Relaxed surfaces of La4IrO7 (C2/m)

Miller indices refer to the conventional cell with roughly a = 13.6 Å, b = 4.0 Å, c = 9.6 Å, beta = 132.7°. A slab's termination, or an adsorbate's site, needn't be the most stable one. Unless it was free, the lattice is the bulk crystal's, which may come from another functional.

A (20-1) slab with H added as an adsorbate (1 H, 4 Ir, 16 La and 28 O atoms), relaxed in RPBE with the first 34 atoms held:
49
Lattice="1.9903 7.1878 0 -7.9612 0 0 0 0 28.4364" pbc="T T F"
O -5.971 4.765 6.664
O -1.99 4.765 6.664
La -3.981 5.884 7.21
La 0 5.884 7.21
O -3.981 0.802 7.649
O 0 0.802 7.649
La -5.971 2.82 8.138
La -1.99 2.82 8.138
O -3.981 4.033 8.582
O 0 4.033 8.582
O -3.981 7.179 9.545
O 0 7.179 9.545
Ir -3.981 0.039 9.553
Ir 0 0.039 9.553
O -5.971 3.258 10.515
O -1.99 3.258 10.515
La -3.981 4.479 11.076
La 0 4.479 11.076
O -5.971 6.519 11.569
O -1.99 6.519 11.569
La -5.971 1.28 11.867
La -1.99 1.28 11.867
O -3.981 2.402 12.491
O 0 2.402 12.491
O -3.981 5.066 13.445
O 0 5.066 13.445
La -5.971 6.188 14.07
La -1.99 6.188 14.07
O -5.971 0.949 14.367
O -1.99 0.949 14.367
La -3.981 2.989 14.86
La 0 2.989 14.86
O -5.971 4.209 15.422
O -1.99 4.209 15.422
O -3.928 0.777 16.318
Ir -5.878 0.26 16.365
Ir -1.965 0.311 16.36
O -5.909 7.058 16.477
O 0.066 3.472 17.406
O -4.071 3.54 17.479
La -5.984 4.842 17.64
La -2.051 4.683 17.806
O -3.66 6.685 18.277
O -0.034 6.892 18.376
La -3.912 1.478 18.646
La -0.158 1.52 18.608
O -1.978 2.703 19.257
O -6.025 2.571 19.721
H -6.038 2.897 20.634

A (20-1) slab (4 Ir, 16 La and 28 O atoms), relaxed in RPBE with the first 34 atoms held:
48
Lattice="1.9903 7.1878 0 -7.9612 0 0 0 0 28.4364" pbc="T T F"
O -5.971 4.765 6.664
O -1.99 4.765 6.664
La -3.981 5.884 7.21
La 0 5.884 7.21
O -3.981 0.802 7.649
O 0 0.802 7.649
La -5.971 2.82 8.138
La -1.99 2.82 8.138
O -3.981 4.033 8.582
O 0 4.033 8.582
O -3.981 7.179 9.545
O 0 7.179 9.545
Ir -3.981 0.039 9.553
Ir 0 0.039 9.553
O -5.971 3.258 10.515
O -1.99 3.258 10.515
La -3.981 4.479 11.076
La 0 4.479 11.076
O -5.971 6.519 11.569
O -1.99 6.519 11.569
La -5.971 1.28 11.867
La -1.99 1.28 11.867
O -3.981 2.402 12.491
O 0 2.402 12.491
O -3.981 5.066 13.445
O 0 5.066 13.445
La -5.971 6.188 14.07
La -1.99 6.188 14.07
O -5.971 0.949 14.367
O -1.99 0.949 14.367
La -3.981 2.989 14.86
La 0 2.989 14.86
O -5.971 4.209 15.422
O -1.99 4.209 15.422
Ir -5.959 0.236 16.378
Ir -1.977 0.233 16.377
O -3.967 0.297 16.392
O 0.013 0.295 16.394
O -0.006 3.431 17.35
O -3.985 3.433 17.35
La -5.983 4.649 17.793
La -2 4.646 17.796
O 0.032 6.646 18.274
O -3.953 6.661 18.279
La -3.997 1.583 18.721
La -0.012 1.581 18.721
O -5.978 2.701 19.269
O -1.997 2.697 19.267
